Relaxed structures from a DFT study of these cases:
- an O vacancy with added H near the interface of amorphous HfO2 on amorphous SiO2
- an O vacancy near the interface of amorphous HfO2 on amorphous SiO2

They can include metastable forms and reference structures, such as a clean host or a free molecule. Learned potentials proposed many of the starting structures, and made any amorphous part.

A periodic cell (HHf40O149Si35, net moment 1 μB), relaxed in r2SCAN:
225
Lattice="11 0 0 0 11 0 0 0 24.3671" pbc="T T T"
O 7.048 3.692 0.086
Si 8.002 2.37 0.198
Hf 8.08 7.357 0.169
Hf 3.342 10.766 0.219
O 1.247 3.263 0.552
O 0.83 8.731 0.567
O 7.033 1.253 0.932
Hf 4.366 7.612 0.908
O 9.329 2.798 1.073
Hf 10.638 4.61 1.147
O 6.284 8.006 1.246
O 1.662 0.278 1.261
O 8.759 5.785 1.429
O 9.065 8.707 1.436
Hf 10.845 10.397 1.372
Hf 7.287 10.082 1.493
O 4.01 0.899 1.857
O 3.458 9.284 1.874
O 9.043 0.149 1.982
Hf 2.263 2.118 2.062
O 0.676 5.89 2.274
O 4.185 3.376 2.506
O 3.468 6.713 2.468
Hf 5.675 1.959 2.697
O 0.202 1.443 2.9
O 5.846 10.804 2.928
O 7.402 3.008 2.956
O 0.24 9.168 3.01
Hf 9.268 1.892 3.1
Hf 7.927 4.966 3.144
O 9.846 4.134 3.215
Hf 1.656 7.655 3.212
O 7.569 9.173 3.319
O 1.566 3.501 3.39
Hf 9.374 8.327 3.477
Hf 3.741 10.467 3.497
O 5.999 5.497 3.558
Hf 4.026 5.088 3.659
O 2.577 1.033 3.915
O 8.338 6.674 4.247
Hf 0.411 5.029 4.314
O 8.195 0.619 4.364
O 10.966 7.132 4.413
O 2.783 8.776 4.461
O 5.394 1.707 4.639
O 2.231 5.996 4.591
Hf 6.686 10.144 4.848
Hf 1.135 2.011 4.959
O 10.015 2.336 5.154
O 4.693 10.211 5.223
O 3.888 3.88 5.308
O 7.658 4.434 5.401
O 6.164 8.215 5.407
O 9.277 9.122 5.355
O 4.547 6.285 5.549
O 0.286 0.189 5.603
Hf 6.609 6.265 5.587
O 1.28 3.891 5.814
O 10.184 5.32 5.971
Hf 9.216 0.357 6.082
Hf 4.163 8.379 6.115
Hf 4.457 2.204 6.339
Hf 9.887 7.31 6.301
Hf 9.106 3.643 6.527
O 2.411 1.625 6.608
Hf 2.778 5.158 6.568
O 7.316 10.672 6.708
O 8.02 6.826 7.035
O 0.599 8.154 7.043
O 8.404 1.861 7.173
Hf 0.906 10.177 7.15
O 2.835 9.747 7.32
O 3.195 7.02 7.427
O 4.901 0.573 7.532
O 5.928 2.894 7.592
O 9.874 10.311 7.737
O 3.435 3.678 7.925
O 5.107 8.743 7.887
O 0.008 3.078 8.041
O 1.289 5.502 8.022
Hf 6.781 0.995 8.219
O 5.786 5.757 8.155
O 8.875 4.385 8.379
Hf 1.818 2.284 8.486
O 0.905 0.474 8.691
Hf 1.67 7.433 8.707
Hf 7.768 6.039 8.919
Hf 4.027 10.348 8.931
Hf 5.117 4.005 9.242
Hf 10.795 4.702 9.257
Hf 4.891 7.365 9.325
O 3.322 1.282 9.495
O 3.174 8.496 9.64
O 0.418 8.928 9.631
O 6.098 10.447 9.583
O 8.431 1.07 9.659
Hf 10.104 10.78 9.714
O 6.92 7.603 9.827
O 3.78 5.785 9.937
O 5.954 2.172 10.057
O 9.428 6.215 10.126
O 6.916 4.565 10.166
O 1.392 3.571 10.282
O 1.062 6.314 10.458
Hf 7.951 2.845 10.627
O 9.048 9.229 10.675
O 9.826 3.581 10.851
Hf 10.47 7.718 10.891
O 3.994 3.639 11.025
Hf 7.028 9.363 10.973
O 10.858 0.839 11.149
O 3.878 10.574 11.249
O 5.117 8.32 11.303
Hf 4.18 1.66 11.374
Hf 2.583 5.064 11.417
Hf 0.286 2.582 11.857
Si 4.156 9.296 12.19
O 7.314 10.869 12.196
O 2.36 1.867 12.339
H 8.993 6.584 12.372
O 7.798 2.421 12.494
O 0.206 7.864 12.67
O 5.381 1.533 12.923
O 0.955 4.357 12.95
O 3.437 5.881 13.015
O 2.893 8.69 13.004
Si 6.942 1.161 13.081
O 7.278 8.2 13.056
O 5.177 9.74 13.409
Si 8.386 7.123 13.601
Si 1.823 1.419 13.838
O 0.3 1.915 13.761
O 1.929 10.844 14.019
Si 0.039 7.611 14.246
Si 6.107 8.674 14.171
O 9.579 4.169 14.258
Si 0.191 4.542 14.408
O 7.681 5.929 14.407
Si 4.281 6.024 14.374
O 5.305 7.305 14.395
Si 2.322 9.349 14.387
O 9.456 7.883 14.543
O 7.372 0.899 14.616
O 5.054 4.609 14.615
O 0.368 6.121 14.702
O 2.771 2.154 14.897
O 1.026 8.619 15.001
Si 8.39 4.714 15.237
O 6.97 9.377 15.349
O 3.433 9.327 15.561
O 0.666 3.848 15.785
O 7.19 3.764 15.791
O 3.435 6.278 15.754
Si 7.607 10.845 15.791
Si 5.57 3.897 15.985
O 4.906 2.447 16.292
O 9.16 10.896 16.281
Si 3.354 1.999 16.392
O 9.191 5.298 16.505
O 3.058 0.513 16.925
O 0.261 1.433 16.86
O 6.797 0.292 17.107
Si 0.849 2.949 17.108
Si 3.352 9.946 17.055
O 5.043 4.821 17.23
Si 4.174 6.202 17.204
O 2.452 2.929 17.368
O 5.285 7.36 17.433
Si 9.965 0.66 17.475
O 4.742 9.847 17.789
Si 8.927 5.697 18.039
O 2.346 9.069 17.961
O 7.6 6.551 18.13
Si 6.151 10.377 18.25
O 9.111 1.824 18.254
O 3.074 6.48 18.358
O 0.114 3.493 18.455
O 10.173 6.567 18.552
Si 6.431 7.52 18.569
O 7.009 9.036 18.558
O 10.347 10.586 18.628
O 8.682 4.358 18.901
Si 9.667 3.103 19.099
Si 2.591 7.884 19.052
O 5.961 0.257 19.566
O 1.208 7.625 19.778
Si 10.67 7.241 19.924
O 5.908 7.101 20.046
Si 9.884 10.209 20.14
O 3.657 8.381 20.184
O 9.858 8.601 20.272
O 8.411 10.774 20.472
Si 7.015 0.531 20.738
O 9.699 2.829 20.707
O 7.21 2.12 20.823
O 10.491 6.162 21.123
Si 4.741 7.56 21.078
O 10.919 10.895 21.182
Si 8.379 2.856 21.659
O 3.954 6.291 21.697
O 7.859 4.335 22.034
O 6.343 0.006 22.098
O 5.443 8.512 22.211
Si 0.449 0.336 22.637
O 1.015 1.872 22.588
O 1.065 7.503 22.629
O 5.238 4.242 22.657
Si 10.699 6.572 22.68
O 2.629 4.117 22.765
Si 3.908 5.153 22.869
Si 6.163 9.72 23.027
O 1.75 10.285 22.951
O 8.551 2.035 23.06
Si 6.72 4.644 23.161
O 9.466 7.448 23.176
Si 2.009 2.802 23.494
O 6.8 6.178 23.57
Si 1.62 8.682 23.551
O 10.828 5.315 23.695
O 3.217 8.62 23.843
O 7.539 9.331 23.79
O 10.465 0.037 23.853
O 3.143 1.788 24.063
O 3.961 5.931 24.276
O 5.293 10.214 24.323

A periodic cell (HHf40O149Si35, net moment 1 μB), relaxed in r2SCAN:
225
Lattice="11 0 0 0 11 0 0 0 24.3671" pbc="T T T"
O 7.06 3.645 0.102
Si 8.045 2.336 0.185
Hf 8.063 7.34 0.155
Hf 3.283 10.709 0.259
O 0.811 8.607 0.482
O 1.215 3.261 0.564
O 7.086 1.19 0.897
Hf 4.36 7.576 0.932
O 9.365 2.781 1.06
Hf 10.631 4.639 1.139
O 1.561 0.226 1.307
O 8.752 5.718 1.322
O 6.28 8.014 1.278
Hf 10.809 10.209 1.255
O 9.075 8.662 1.452
Hf 7.347 10.066 1.52
O 3.976 0.828 1.865
O 3.422 9.239 1.889
O 9.149 0.15 1.987
Hf 2.261 2.113 2.069
O 0.618 5.934 2.318
O 4.217 3.287 2.395
O 3.434 6.682 2.478
Hf 5.702 1.898 2.627
O 7.439 2.915 2.908
O 5.872 10.778 2.891
O 0.316 1.697 3.018
Hf 7.854 4.9 3.012
O 0.256 9.098 2.991
Hf 9.341 1.905 3.108
O 9.841 4.155 3.206
Hf 1.686 7.626 3.275
O 1.831 3.681 3.368
O 5.907 5.404 3.426
O 7.678 9.251 3.377
Hf 3.722 10.454 3.515
Hf 3.881 4.937 3.564
Hf 9.419 8.287 3.559
O 2.619 1.062 3.946
O 8.26 6.643 4.022
O 8.295 0.619 4.391
Hf 0.384 5.049 4.35
O 10.96 7.11 4.549
O 2.785 8.796 4.498
O 5.473 1.694 4.593
O 2.229 6.021 4.625
Hf 6.707 10.217 4.852
Hf 1.178 2.058 4.999
O 10.034 2.399 5.195
O 4.715 10.248 5.207
O 3.956 3.917 5.305
O 7.594 4.421 5.251
O 6.184 8.279 5.34
Hf 6.601 6.322 5.365
O 9.356 8.992 5.479
O 0.351 0.228 5.638
O 4.579 6.332 5.603
O 1.318 3.931 5.804
O 10.147 5.296 6.045
Hf 9.292 0.378 6.124
Hf 4.203 8.412 6.147
Hf 4.533 2.218 6.283
Hf 8.957 3.673 6.461
Hf 9.922 7.275 6.542
O 2.512 1.685 6.604
Hf 2.845 5.224 6.584
O 7.396 10.653 6.716
O 7.904 6.694 6.932
Hf 1.007 10.126 7.14
O 8.452 1.855 7.182
O 0.677 8.126 7.188
O 2.953 9.85 7.197
O 4.987 0.615 7.484
O 6.032 2.906 7.542
O 3.232 7.068 7.508
O 9.976 10.352 7.776
O 3.499 3.741 7.931
O 5.159 8.774 7.906
O 0.09 2.98 8.027
O 1.305 5.522 7.974
Hf 6.855 0.975 8.223
O 8.852 4.313 8.389
O 5.678 5.759 8.403
Hf 1.908 2.27 8.495
O 1.127 0.37 8.722
O 9.845 6.747 8.666
Hf 7.78 6.051 8.925
Hf 1.735 7.363 8.93
Hf 4.047 10.442 8.894
Hf 10.819 4.636 9.107
Hf 5.228 3.91 9.187
Hf 4.85 7.431 9.341
O 3.485 1.408 9.489
O 3.147 8.718 9.579
O 6.101 10.486 9.564
O 8.502 1.03 9.658
O 6.922 7.62 9.842
O 0.4 8.845 9.751
Hf 10.222 10.71 9.75
O 3.324 6.21 10.044
O 6.053 2.166 10.054
O 7.005 4.536 10.171
O 1.435 3.546 10.256
O 0.769 6.131 10.445
Hf 8.054 2.831 10.59
Hf 10.213 7.558 10.725
O 9.011 9.248 10.65
O 9.875 3.695 10.823
O 4.055 3.801 10.933
Hf 7.01 9.404 10.955
O 10.917 0.911 11.102
O 5.077 8.411 11.278
O 3.915 10.713 11.286
Hf 4.228 1.78 11.4
Hf 2.512 5.088 11.451
Hf 0.299 2.648 11.838
H 8.767 6.573 12.11
Si 4.128 9.388 12.177
O 7.276 10.871 12.221
O 2.414 2.015 12.341
O 7.936 2.393 12.466
O 0.085 7.669 12.484
O 5.461 1.67 12.918
O 2.833 8.743 12.908
O 0.954 4.4 12.964
O 3.413 5.89 13.047
O 7.178 8.202 12.995
Si 7.001 1.204 13.077
Si 8.285 7.084 13.439
O 5.111 9.765 13.451
O 0.328 1.947 13.734
Si 1.862 1.503 13.819
O 2.03 10.932 13.95
Si 10.968 7.591 14.074
O 7.626 5.857 14.237
Si 6.071 8.694 14.165
O 9.598 4.195 14.252
Si 2.243 9.395 14.288
Si 0.199 4.595 14.425
Si 4.262 6.031 14.401
O 5.284 7.321 14.438
O 9.376 7.811 14.371
O 7.393 0.936 14.622
O 5.038 4.614 14.631
O 0.382 6.177 14.704
O 0.855 8.74 14.751
O 2.786 2.231 14.902
Si 8.364 4.737 15.174
O 6.987 9.396 15.305
O 3.273 9.261 15.525
O 7.19 3.778 15.77
O 0.672 3.894 15.801
O 3.42 6.263 15.786
Si 7.648 10.849 15.764
Si 5.571 3.893 15.989
O 9.215 10.893 16.213
O 4.922 2.433 16.304
Si 3.363 2.002 16.391
O 9.118 5.414 16.424
O 0.283 1.45 16.828
O 3.033 0.502 16.865
Si 3.331 9.931 16.993
O 6.899 0.274 17.123
Si 0.865 2.963 17.103
O 5.046 4.806 17.244
Si 4.158 6.177 17.233
Si 9.991 0.659 17.427
O 2.466 2.926 17.379
O 5.254 7.345 17.485
O 4.793 9.87 17.585
Si 8.91 5.715 17.988
O 2.397 9.076 17.992
O 9.13 1.813 18.212
O 7.588 6.558 18.172
Si 6.151 10.368 18.208
O 3.052 6.452 18.384
O 0.126 3.489 18.453
O 10.174 6.558 18.508
Si 6.405 7.5 18.612
O 6.958 9.02 18.602
O 10.363 10.574 18.575
O 8.68 4.343 18.8
Si 9.663 3.1 19.056
Si 2.592 7.87 19.067
O 5.922 0.247 19.526
O 1.185 7.637 19.754
Si 10.649 7.236 19.886
O 5.895 7.052 20.085
Si 9.881 10.204 20.083
O 3.652 8.345 20.215
O 9.829 8.597 20.223
O 8.412 10.791 20.399
Si 6.997 0.508 20.692
O 9.663 2.843 20.668
O 7.181 2.097 20.815
O 10.447 6.156 21.083
Si 4.731 7.519 21.114
O 10.93 10.877 21.125
Si 8.356 2.841 21.636
O 3.942 6.251 21.735
O 7.827 4.312 22.037
O 6.357 10.95 22.052
O 5.442 8.467 22.241
O 1.06 7.475 22.535
Si 0.44 0.286 22.596
O 0.993 1.829 22.6
Si 10.685 6.556 22.641
O 5.221 4.194 22.699
O 2.617 4.069 22.784
Si 3.891 5.108 22.902
O 1.747 10.239 22.932
O 8.571 2.024 23.035
Si 6.139 9.709 23.03
Si 6.705 4.606 23.184
O 9.453 7.429 23.161
Si 1.969 2.77 23.518
Si 1.635 8.617 23.484
O 6.77 6.141 23.6
O 10.853 5.318 23.671
O 3.213 8.56 23.844
O 7.513 9.327 23.815
O 10.428 10.937 23.774
O 3.076 1.752 24.133
O 3.945 5.885 24.313
O 5.227 10.229 24.275

A periodic cell (HHf40O149Si35, charge +2, net moment 1 μB), relaxed in r2SCAN:
225
Lattice="11 0 0 0 11 0 0 0 24.3671" pbc="T T T"
O 7.043 3.651 0.115
Hf 8.078 7.345 0.125
Si 8.034 2.351 0.212
Hf 3.302 10.722 0.253
O 0.856 8.637 0.509
O 1.25 3.275 0.575
O 7.072 1.208 0.929
Hf 4.387 7.57 0.907
O 9.355 2.8 1.083
Hf 10.652 4.628 1.164
O 1.6 0.248 1.341
O 8.762 5.745 1.349
O 6.304 8.014 1.252
Hf 10.833 10.254 1.254
O 9.087 8.689 1.408
Hf 7.326 10.06 1.477
O 3.978 0.846 1.874
O 3.415 9.225 1.892
O 9.143 0.153 1.976
Hf 2.282 2.143 2.072
O 0.62 5.966 2.308
O 4.235 3.314 2.437
O 3.47 6.66 2.456
Hf 5.715 1.9 2.576
O 7.431 2.96 2.923
O 5.851 10.749 2.858
O 0.304 1.705 3
Hf 7.908 4.927 3.031
O 0.266 9.123 2.975
Hf 9.315 1.906 3.097
O 9.841 4.16 3.246
Hf 1.711 7.634 3.195
O 7.65 9.216 3.327
O 1.81 3.688 3.397
O 5.95 5.45 3.506
Hf 9.417 8.317 3.46
Hf 3.704 10.457 3.497
Hf 3.925 4.965 3.624
O 2.679 1.122 4.014
O 8.33 6.654 4.107
Hf 0.427 5.084 4.338
O 8.248 0.611 4.352
O 5.518 1.638 4.539
O 10.974 7.16 4.517
O 2.762 8.792 4.499
O 2.28 6.036 4.608
Hf 6.694 10.201 4.798
Hf 1.117 2.089 4.952
O 9.963 2.347 5.212
O 4.696 10.23 5.191
O 3.878 3.892 5.365
O 7.589 4.437 5.364
Hf 6.606 6.315 5.374
O 6.191 8.272 5.358
O 9.347 9.075 5.395
O 0.305 0.224 5.563
O 4.594 6.318 5.645
O 1.263 3.889 5.876
Hf 9.244 0.399 6.082
Hf 4.407 2.081 6.092
O 10.123 5.313 6.059
Hf 4.192 8.383 6.119
Hf 9.965 7.342 6.307
Hf 8.999 3.68 6.486
O 2.397 1.63 6.637
Hf 2.689 5.254 6.568
O 7.359 10.655 6.682
O 8.009 6.76 7.002
Hf 0.99 10.16 7.058
O 8.372 1.877 7.177
O 2.908 9.762 7.199
O 0.509 8.164 7.325
O 4.891 0.566 7.417
O 5.8 2.861 7.418
O 3.158 7.07 7.524
O 10.008 10.433 7.757
O 5.128 8.736 7.906
O 3.263 3.808 8.037
Hf 6.756 1.006 8.118
O 10.98 3.003 8.146
O 1.129 5.608 8.111
O 5.645 5.662 8.449
Hf 1.827 2.283 8.479
O 8.677 4.227 8.498
O 1.226 0.292 8.731
Hf 7.678 6.025 8.835
Hf 3.944 10.488 8.849
Hf 5.002 3.83 9.042
Hf 1.745 7.396 8.989
Hf 10.761 4.647 9.274
Hf 4.823 7.439 9.352
O 3.519 1.535 9.477
O 6.006 10.55 9.482
O 8.441 0.903 9.625
O 9.535 6.453 9.557
O 3.196 8.724 9.662
Hf 10.259 10.721 9.711
O 6.899 7.572 9.831
O 6.132 2.282 9.921
O 0.474 8.877 9.941
O 3.329 6.194 10.038
O 1.363 3.602 10.343
Hf 8.111 2.719 10.501
O 7.054 4.658 10.495
O 9.05 9.253 10.58
O 0.854 6.274 10.661
Hf 7.048 9.462 10.719
O 4.073 3.826 10.949
O 9.811 3.754 10.94
Hf 10.312 7.665 10.946
O 10.861 1.042 10.991
H 6.7 4.974 11.333
O 5.193 8.479 11.306
O 3.883 10.765 11.253
Hf 4.17 1.83 11.42
Hf 2.48 5.094 11.451
Hf 0.242 2.685 11.932
Si 4.162 9.45 12.12
O 7.206 10.744 12.151
O 2.387 2.061 12.367
O 8.01 2.219 12.371
O 5.504 1.663 12.851
O 10.362 7.538 12.893
O 2.918 8.735 12.873
Si 7.008 1.097 12.99
O 0.852 4.424 13.061
O 3.305 5.86 13.068
O 7.417 8.136 13.179
O 5.125 9.826 13.452
O 0.305 1.819 13.747
Si 1.865 1.482 13.841
O 2.179 10.926 13.919
Si 6.011 8.616 13.959
O 5.211 7.283 14.228
O 9.481 4.372 14.296
Si 2.396 9.393 14.281
Si 4.193 6 14.38
Si 10.901 7.632 14.407
O 7.409 0.709 14.514
Si 0.112 4.644 14.512
O 5.019 4.619 14.607
Si 8.156 7.797 14.631
O 1.009 8.727 14.677
O 2.756 2.245 14.919
O 0.342 6.198 14.932
O 7.757 6.288 14.947
O 9.573 8.208 15.185
O 7.109 9.085 15.287
Si 8.381 4.834 15.406
O 3.384 9.262 15.555
O 0.585 3.807 15.803
O 7.151 3.841 15.769
O 3.413 6.303 15.771
Si 7.631 10.776 15.767
Si 5.533 3.915 15.99
O 4.899 2.451 16.293
O 9.12 10.877 16.339
Si 3.343 2.007 16.406
O 9.265 5.097 16.707
O 6.601 0.118 16.914
O 3.073 0.489 16.853
O 0.233 1.406 16.883
Si 3.302 9.915 17.049
Si 0.812 2.929 17.137
O 4.991 4.812 17.237
Si 4.163 6.214 17.216
O 2.418 2.902 17.39
O 5.324 7.335 17.375
Si 9.954 0.645 17.53
O 4.646 9.784 17.879
O 2.272 9.063 17.954
O 7.604 6.496 18.134
Si 8.935 5.634 18.186
Si 6.092 10.315 18.217
O 9.087 1.802 18.3
O 3.087 6.516 18.374
O 0.093 3.459 18.495
O 7.002 9.004 18.502
O 10.162 6.564 18.606
Si 6.433 7.48 18.554
O 10.331 10.536 18.635
O 8.681 4.332 19.093
Si 2.572 7.906 19.073
Si 9.668 3.06 19.178
O 6.055 0.301 19.457
O 1.203 7.619 19.802
O 5.879 7.091 20.018
Si 10.673 7.228 19.974
O 3.638 8.388 20.209
Si 9.9 10.181 20.165
O 9.854 8.579 20.328
O 8.437 10.758 20.508
Si 7.033 0.516 20.712
O 7.225 2.101 20.846
O 9.738 2.737 20.771
O 10.492 6.12 21.141
Si 4.724 7.539 21.078
O 10.988 10.877 21.14
Si 8.401 2.809 21.696
O 3.957 6.254 21.686
O 6.29 10.953 22.017
O 7.899 4.291 22.084
O 5.448 8.461 22.219
Si 0.484 0.31 22.605
O 1.032 1.849 22.606
O 1.102 7.47 22.571
O 5.256 4.207 22.653
Si 10.732 6.547 22.687
O 2.647 4.083 22.778
Si 3.924 5.119 22.862
Si 6.133 9.709 23.006
O 1.784 10.258 22.955
O 8.563 1.978 23.089
Si 6.73 4.604 23.176
O 9.505 7.437 23.183
Si 2.006 2.79 23.52
Si 1.666 8.629 23.502
O 6.801 6.143 23.574
O 10.885 5.309 23.713
O 3.248 8.577 23.841
O 7.519 9.332 23.773
O 10.464 10.967 23.779
O 3.107 1.769 24.145
O 3.99 5.901 24.27
O 5.255 10.229 24.287

A periodic cell (HHf40O149Si35, charge +3), relaxed in r2SCAN:
225
Lattice="11 0 0 0 11 0 0 0 24.3671" pbc="T T T"
O 7.041 3.67 0.097
Hf 8.033 7.354 0.062
Si 8.006 2.354 0.164
Hf 3.249 10.736 0.229
O 0.777 8.643 0.431
O 1.19 3.27 0.561
O 7.051 1.224 0.931
Hf 4.349 7.597 0.88
O 9.336 2.798 1.038
Hf 10.618 4.658 1.087
O 6.268 8.019 1.238
Hf 10.787 10.263 1.166
O 1.542 0.266 1.286
O 8.733 5.798 1.361
O 9.048 8.714 1.353
Hf 7.283 10.073 1.453
O 3.953 0.84 1.86
O 3.315 9.213 1.919
O 9.127 0.16 1.971
Hf 2.247 2.126 2.044
O 0.649 5.936 2.263
O 4.235 3.317 2.397
O 3.474 6.677 2.46
Hf 5.704 1.918 2.6
O 7.42 2.997 2.924
O 0.259 9.144 2.905
O 5.824 10.777 2.884
O 0.301 1.727 3.028
Hf 7.89 4.962 3.041
Hf 9.314 1.919 3.054
O 9.841 4.178 3.194
Hf 1.729 7.697 3.164
O 7.63 9.245 3.309
O 1.854 3.688 3.386
Hf 9.406 8.354 3.362
O 5.933 5.486 3.517
Hf 3.698 10.466 3.503
Hf 3.878 4.949 3.557
O 2.609 1.077 3.955
O 8.357 6.703 4.155
Hf 0.43 5.074 4.261
O 8.245 0.66 4.36
O 10.982 7.175 4.42
O 2.741 8.8 4.522
O 5.476 1.69 4.582
O 2.246 6.037 4.598
Hf 6.68 10.226 4.8
Hf 1.161 2.058 4.989
O 10.023 2.377 5.196
O 4.676 10.255 5.225
O 3.956 3.947 5.346
O 7.595 4.473 5.346
O 6.161 8.293 5.345
O 9.38 9.141 5.305
Hf 6.543 6.339 5.379
O 0.352 0.234 5.714
O 4.557 6.355 5.714
O 1.292 3.945 5.825
O 10.183 5.327 5.934
Hf 9.259 0.426 6.075
Hf 9.809 7.327 6.132
Hf 4.151 8.422 6.146
Hf 4.521 2.201 6.234
Hf 9.022 3.708 6.438
O 2.511 1.709 6.62
Hf 2.773 5.222 6.577
O 7.365 10.702 6.674
O 7.977 6.783 6.962
O 8.44 1.911 7.199
Hf 0.857 10.047 7.19
O 2.822 9.789 7.334
O 2.968 7.139 7.376
O 0.221 8.013 7.43
O 4.958 0.601 7.511
O 5.968 2.895 7.555
O 9.869 10.392 7.808
O 5.107 8.687 7.946
O 3.432 3.781 7.992
O 0.068 2.966 8.118
Hf 6.849 0.984 8.191
O 1.24 5.54 8.178
O 8.952 4.495 8.331
O 5.652 5.787 8.378
Hf 1.919 2.247 8.486
H 10.132 7.331 8.63
O 1.027 0.374 8.701
Hf 7.633 6.013 8.823
Hf 4.063 10.434 8.915
Hf 1.839 7.363 9.022
Hf 5.168 3.893 9.181
Hf 10.847 4.549 9.225
O 9.704 6.776 9.349
O 3.421 1.371 9.524
Hf 4.928 7.454 9.483
O 6.175 10.434 9.526
O 8.478 1.075 9.694
O 3.258 8.673 9.711
Hf 10.186 10.867 9.753
O 7.037 7.559 9.924
O 0.539 8.911 9.918
O 3.393 6.166 10.009
O 6.011 2.163 10.08
O 7.006 4.521 10.113
O 1.393 3.598 10.36
Hf 7.983 2.814 10.681
O 0.901 6.34 10.782
O 9.128 9.321 10.755
O 9.788 3.777 10.916
O 4.067 3.795 10.957
Hf 10.439 7.76 10.99
Hf 7.099 9.448 10.959
O 10.889 1.033 11.121
O 4.036 10.702 11.275
Hf 4.202 1.781 11.437
O 5.243 8.418 11.368
Hf 2.577 5.095 11.538
Hf 0.257 2.731 11.957
Si 4.229 9.398 12.198
O 7.224 10.899 12.237
O 2.39 2.039 12.35
O 7.864 2.411 12.551
O 2.877 8.737 12.793
O 5.398 1.662 12.972
O 9.889 7.237 12.957
O 1.057 4.431 13.08
O 3.522 5.932 13.052
Si 6.935 1.206 13.152
O 7.389 8.248 13.154
O 5.133 9.748 13.529
Si 1.887 1.505 13.842
O 0.348 1.944 13.8
Si 8.457 7.284 13.896
O 2.071 10.925 13.872
Si 2.222 9.375 14.148
O 7.84 5.857 14.222
O 0.73 8.746 14.232
Si 6.133 8.706 14.235
O 9.718 4.134 14.294
Si 4.358 6.021 14.43
O 5.397 7.303 14.466
Si 10.776 7.521 14.477
Si 0.298 4.553 14.552
O 5.119 4.597 14.616
O 7.338 0.923 14.674
O 2.822 2.226 14.907
O 0.465 6.166 14.859
O 9.339 7.87 15.149
Si 8.456 4.667 15.197
O 7.024 9.41 15.379
O 3.072 9.124 15.475
O 7.24 3.744 15.734
O 3.478 6.229 15.783
Si 7.684 10.87 15.828
O 0.775 3.874 15.916
Si 5.619 3.848 15.98
O 9.27 10.957 16.165
O 4.984 2.376 16.261
Si 3.425 1.946 16.386
O 9.2 5.311 16.461
O 3.064 0.426 16.76
O 0.358 1.417 16.881
Si 3.348 9.856 16.91
O 6.994 0.257 17.219
Si 0.958 2.908 17.21
O 5.067 4.74 17.234
Si 4.165 6.104 17.26
O 4.88 9.815 17.315
Si 10.017 0.673 17.434
O 2.565 2.839 17.431
O 5.238 7.275 17.547
Si 8.956 5.699 18.01
O 2.475 9.034 17.974
O 7.597 6.5 18.114
O 9.174 1.85 18.193
Si 6.132 10.295 18.173
O 3.019 6.38 18.371
O 10.197 6.608 18.467
O 0.219 3.435 18.553
Si 6.426 7.427 18.635
O 6.932 8.958 18.602
O 10.3 10.543 18.556
O 8.775 4.362 18.875
Si 9.72 3.085 19.104
Si 2.623 7.824 19.053
O 5.814 0.141 19.5
O 1.207 7.668 19.743
Si 10.671 7.258 19.864
O 5.964 6.99 20.128
Si 9.82 10.196 20.07
O 3.718 8.298 20.163
O 9.828 8.592 20.236
O 8.331 10.741 20.383
Si 6.907 0.461 20.647
O 9.638 2.767 20.699
O 7.124 2.049 20.756
O 10.467 6.152 21.04
Si 4.76 7.477 21.103
O 10.874 10.911 21.084
Si 8.29 2.781 21.603
O 3.93 6.233 21.711
O 7.777 4.261 21.997
O 6.255 10.95 22.029
O 5.41 8.436 22.263
Si 0.413 0.325 22.534
O 1.068 7.472 22.512
O 0.981 1.859 22.566
Si 10.687 6.562 22.592
O 5.182 4.173 22.708
O 2.579 4.097 22.788
Si 3.869 5.11 22.886
O 1.715 10.271 22.893
O 8.478 1.981 23.023
Si 6.088 9.709 23.008
Si 6.676 4.588 23.147
O 9.454 7.436 23.115
Si 1.611 8.646 23.437
Si 1.944 2.789 23.497
O 6.768 6.132 23.54
O 10.823 5.326 23.639
O 10.399 -0.001 23.722
O 3.186 8.614 23.832
O 7.484 9.346 23.769
O 3.052 1.774 24.131
O 3.935 5.915 24.288
O 5.216 10.213 24.311
